Relaxed surfaces of TiCuAg2 (P4/nmm)

Miller indices refer to the conventional cell with roughly a = 3.0 Å, c = 40.8 Å. A slab's termination, or an adsorbate's site, needn't be the most stable one. Unless it was free, the lattice is the bulk crystal's, which may come from another functional.

A (001) slab (12 Ag, 6 Cu and 6 Ti atoms), relaxed in r2SCAN with the first 11 atoms held:
24
Lattice="3.0364 0 0 0 3.0364 0 0 0 53.8479" pbc="T T F"
Ag 2.277 2.277 6.146
Ag 0.759 0.759 8
Ag 2.277 2.277 9.913
Ag 0.759 0.759 11.82
Ag 2.277 2.277 13.724
Ag 0.759 0.759 15.63
Ag 2.277 2.277 17.538
Ag 0.759 0.759 19.444
Ag 2.277 2.277 21.343
Ag 0.759 0.759 23.267
Cu 2.277 2.277 24.881
Ti 0.759 0.759 26.397
Ti 2.277 2.277 28.155
Cu 0.759 0.759 29.638
Cu 2.277 2.277 30.933
Ti 0.759 0.759 32.423
Ti 2.277 2.277 34.17
Cu 0.759 0.759 35.663
Cu 2.277 2.277 36.955
Ti 0.759 0.759 38.44
Ti 2.277 2.277 40.199
Cu 0.759 0.759 41.71
Ag 2.277 2.277 43.318
Ag 0.759 0.759 45.183

A (001) slab with O added as an adsorbate (48 Ag, 24 Cu, 1 O and 24 Ti atoms), relaxed in r2SCAN with the first 44 atoms held:
97
Lattice="6.0728 0 0 0 6.0728 0 0 0 53.8479" pbc="T T F"
Ag 2.277 2.277 6.146
Ag 5.314 2.277 6.146
Ag 2.277 5.314 6.146
Ag 5.314 5.314 6.146
Ag 0.759 0.759 8
Ag 3.796 0.759 8
Ag 0.759 3.796 8
Ag 3.796 3.796 8
Ag 2.277 2.277 9.913
Ag 5.314 2.277 9.913
Ag 2.277 5.314 9.913
Ag 5.314 5.314 9.913
Ag 0.759 0.759 11.82
Ag 3.796 0.759 11.82
Ag 0.759 3.796 11.82
Ag 3.796 3.796 11.82
Ag 2.277 2.277 13.724
Ag 5.314 2.277 13.724
Ag 2.277 5.314 13.724
Ag 5.314 5.314 13.724
Ag 0.759 0.759 15.63
Ag 3.796 0.759 15.63
Ag 0.759 3.796 15.63
Ag 3.796 3.796 15.63
Ag 2.277 2.277 17.538
Ag 5.314 2.277 17.538
Ag 2.277 5.314 17.538
Ag 5.314 5.314 17.538
Ag 0.759 0.759 19.444
Ag 3.796 0.759 19.444
Ag 0.759 3.796 19.444
Ag 3.796 3.796 19.444
Ag 2.277 2.277 21.343
Ag 5.314 2.277 21.343
Ag 2.277 5.314 21.343
Ag 5.314 5.314 21.343
Ag 0.759 0.759 23.267
Ag 3.796 0.759 23.267
Ag 0.759 3.796 23.267
Ag 3.796 3.796 23.267
Cu 2.277 2.277 24.881
Cu 5.314 2.277 24.881
Cu 2.277 5.314 24.881
Cu 5.314 5.314 24.881
Ti 0.759 0.759 26.4
Ti 3.796 0.759 26.4
Ti 0.759 3.796 26.4
Ti 3.796 3.796 26.4
Ti 2.277 2.277 28.158
Ti 5.314 2.277 28.158
Ti 2.277 5.314 28.158
Ti 5.314 5.314 28.158
Cu 0.759 0.759 29.645
Cu 3.795 0.759 29.645
Cu 0.759 3.795 29.645
Cu 3.795 3.795 29.645
Cu 2.277 2.277 30.94
Cu 5.314 2.277 30.939
Cu 2.277 5.314 30.939
Cu 5.314 5.314 30.938
Ti 0.758 0.758 32.431
Ti 3.797 0.758 32.431
Ti 0.758 3.797 32.431
Ti 3.797 3.797 32.431
Ti 2.277 2.277 34.175
Ti 5.314 2.277 34.178
Ti 2.277 5.314 34.178
Ti 5.314 5.314 34.177
Cu 0.756 0.756 35.667
Cu 3.798 0.756 35.667
Cu 0.756 3.798 35.667
Cu 3.798 3.798 35.667
Cu 2.277 2.277 36.95
Cu 5.314 2.277 36.961
Cu 2.277 5.314 36.961
Cu 5.314 5.314 36.972
Ti 0.767 0.767 38.445
Ti 3.787 0.767 38.445
Ti 0.767 3.787 38.445
Ti 3.787 3.787 38.445
Ti 2.277 2.277 40.227
Ti 5.314 2.277 40.2
Ti 2.277 5.314 40.2
Ti 5.314 5.314 40.176
Cu 0.725 0.725 41.71
Cu 3.83 0.725 41.71
Cu 0.725 3.83 41.71
Cu 3.83 3.83 41.71
Ag 2.277 2.277 43.243
Ag 5.314 2.277 43.316
Ag 2.277 5.314 43.316
Ag 5.314 5.314 43.386
Ag 0.704 0.704 45.257
Ag 3.851 0.704 45.257
Ag 0.704 3.851 45.257
Ag 3.851 3.851 45.257
O 2.277 2.277 45.648

A (001) slab with O added as an adsorbate (48 Ag, 24 Cu, 1 O and 24 Ti atoms), relaxed in r2SCAN with the first 52 atoms held:
97
Lattice="6.0728 0 0 0 6.0728 0 0 0 53.8479" pbc="T T F"
Ag 0.759 0.759 6.163
Ag 3.796 0.759 6.163
Ag 0.759 3.796 6.163
Ag 3.796 3.796 6.163
Ag 2.277 2.277 8.027
Ag 5.314 2.277 8.027
Ag 2.277 5.314 8.027
Ag 5.314 5.314 8.027
Cu 0.759 0.759 9.637
Cu 3.796 0.759 9.637
Cu 0.759 3.796 9.637
Cu 3.796 3.796 9.637
Ti 2.277 2.277 11.152
Ti 5.314 2.277 11.152
Ti 2.277 5.314 11.152
Ti 5.314 5.314 11.152
Ti 0.759 0.759 12.912
Ti 3.796 0.759 12.912
Ti 0.759 3.796 12.912
Ti 3.796 3.796 12.912
Cu 2.277 2.277 14.395
Cu 5.314 2.277 14.395
Cu 2.277 5.314 14.395
Cu 5.314 5.314 14.395
Cu 0.759 0.759 15.689
Cu 3.796 0.759 15.689
Cu 0.759 3.796 15.689
Cu 3.796 3.796 15.689
Ti 2.277 2.277 17.179
Ti 5.314 2.277 17.179
Ti 2.277 5.314 17.179
Ti 5.314 5.314 17.179
Ti 0.759 0.759 18.925
Ti 3.796 0.759 18.925
Ti 0.759 3.796 18.925
Ti 3.796 3.796 18.925
Cu 2.277 2.277 20.416
Cu 5.314 2.277 20.416
Cu 2.277 5.314 20.416
Cu 5.314 5.314 20.416
Cu 0.759 0.759 21.71
Cu 3.796 0.759 21.71
Cu 0.759 3.796 21.71
Cu 3.796 3.796 21.71
Ti 2.277 2.277 23.192
Ti 5.314 2.277 23.192
Ti 2.277 5.314 23.192
Ti 5.314 5.314 23.192
Ti 0.759 0.759 24.953
Ti 3.796 0.759 24.953
Ti 0.759 3.796 24.953
Ti 3.796 3.796 24.953
Cu 2.277 2.277 26.477
Cu 5.314 2.277 26.477
Cu 2.277 5.314 26.477
Cu 5.314 5.314 26.477
Ag 0.759 0.759 28.092
Ag 3.796 0.759 28.09
Ag 0.759 3.796 28.09
Ag 3.796 3.796 28.094
Ag 2.275 2.275 30.009
Ag 5.316 2.275 30.009
Ag 2.275 5.316 30.009
Ag 5.316 5.316 30.009
Ag 0.759 0.759 31.908
Ag 3.796 0.759 31.904
Ag 0.759 3.796 31.904
Ag 3.796 3.796 31.905
Ag 2.277 2.277 33.807
Ag 5.314 2.277 33.807
Ag 2.277 5.314 33.807
Ag 5.314 5.314 33.807
Ag 0.759 0.759 35.713
Ag 3.796 0.759 35.712
Ag 0.759 3.796 35.712
Ag 3.796 3.796 35.719
Ag 2.274 2.274 37.616
Ag 5.317 2.274 37.616
Ag 2.274 5.317 37.616
Ag 5.317 5.317 37.616
Ag 0.759 0.759 39.534
Ag 3.796 0.759 39.51
Ag 0.759 3.796 39.51
Ag 3.796 3.796 39.502
Ag 2.293 2.293 41.414
Ag 5.298 2.293 41.414
Ag 2.293 5.298 41.414
Ag 5.298 5.298 41.414
Ag 0.759 0.759 43.253
Ag 3.796 0.759 43.315
Ag 0.759 3.796 43.315
Ag 3.796 3.796 43.388
Ag 2.316 2.316 45.228
Ag 5.275 2.316 45.228
Ag 2.316 5.275 45.228
Ag 5.275 5.275 45.228
O 0.759 0.759 45.749
